Relaxed surfaces of SiS2Cu2KF3 (P-4)

Miller indices refer to the conventional cell with roughly a = 6.1 Å, c = 10.7 Å. A slab's termination, or an adsorbate's site, needn't be the most stable one. Unless it was free, the lattice is the bulk crystal's, which may come from another functional.

A (001) slab (4 Cu, 6 F, 2 K, 4 S and 2 Si atoms), relaxed in r2SCAN with the first 4 atoms held:
18
Lattice="6.1274 0 0 0 6.1274 0 0 0 23.591" pbc="T T F"
K 3.064 0 10.782
F 3.064 3.064 11.169
S 4.892 1.279 13.341
S 1.235 4.848 13.341
F 3.064 3.064 7.791
K 0 3.064 8.131
F 1.856 1.86 9.478
F 4.272 1.861 9.476
Si 3.064 3.064 9.475
F 1.856 4.267 9.476
F 4.272 4.268 9.478
Si 0 0 14.583
Cu 3.085 1.259 14.579
Cu 1.258 3.034 14.553
Cu 4.869 3.094 14.553
Cu 3.042 4.869 14.579
S 1.275 1.248 15.813
S 4.853 4.879 15.813

A (113) slab (16 Cu, 24 F, 8 K, 16 S and 8 Si atoms), relaxed in r2SCAN with the first 30 atoms held:
72
Lattice="8.6655 0 0 4.3328 16.5241 0 0 0 25.9774" pbc="T T F"
Cu 3.088 5.252 10.946
Cu 5.638 5.342 10.963
K 6.499 15.369 11.196
F 6.963 12.856 11.504
Si 8.666 12.857 11.505
F 10.368 12.856 11.504
K 6.499 10.346 11.814
S 6.111 2.104 11.89
S 2.555 2.153 11.852
Cu 1.244 3.896 12.009
Cu 7.361 3.891 12.102
S 8.635 5.663 12.237
F 8.666 11.519 12.557
S 4.364 5.052 12.716
Si 4.333 2.891 12.842
F 4.333 8.403 12.847
F 8.666 13.904 12.838
F 4.333 10.789 13.13
Cu 7.421 1.843 13.621
Cu 1.305 1.934 13.638
K 10.832 11.96 13.871
F 2.631 9.448 14.179
Si 4.333 9.449 14.18
F 6.035 9.448 14.179
K 2.166 6.938 14.489
S 11.22 15.269 14.527
S 6.111 15.22 14.565
Cu 5.577 0.488 14.685
Cu 3.028 0.483 14.777
S 4.302 2.255 14.912
F 5.559 15.363 7.137
F 8.51 0.745 7.379
F 11.516 15.405 7.76
Si 4.384 15.789 8.118
Cu 3.012 7.007 8.895
S 4.297 8.829 8.901
K 10.689 13.235 9.03
F 4.505 14.378 9.011
K 8.417 2.602 9.13
S 1.7 5.335 9.193
S 6.932 5.469 9.16
Cu 5.351 6.94 9.184
Cu 6.642 8.877 9.23
F 0.457 0.088 9.493
S 8.724 8.449 9.932
Cu 10.888 9.016 9.858
Si 8.67 6.298 10.177
F 8.683 11.802 10.16
F 8.673 14.18 10.414
F 9.596 4.719 14.861
F 8.044 6.593 14.88
F 7.244 4.324 15.095
F 4.347 8.102 15.223
S 8.721 1.592 15.381
F 4.324 10.491 15.488
Si 4.307 15.967 15.529
Si 8.384 5.298 15.941
Cu 7.439 14.92 16.284
K 6.708 8.308 16.374
Cu 10.047 15.3 16.531
F 9.5 6.305 16.69
F 6.03 0.734 16.921
F 8.71 4.061 17.014
F 7.112 5.82 16.961
S 6.935 11.793 17.115
S 10.451 11.765 17.279
Cu 5.594 13.479 17.284
K 6.377 3.163 17.377
Si 8.693 12.792 17.449
Cu 11.693 13.529 17.365
S 4.344 15.246 17.569
S 8.626 14.775 18.125
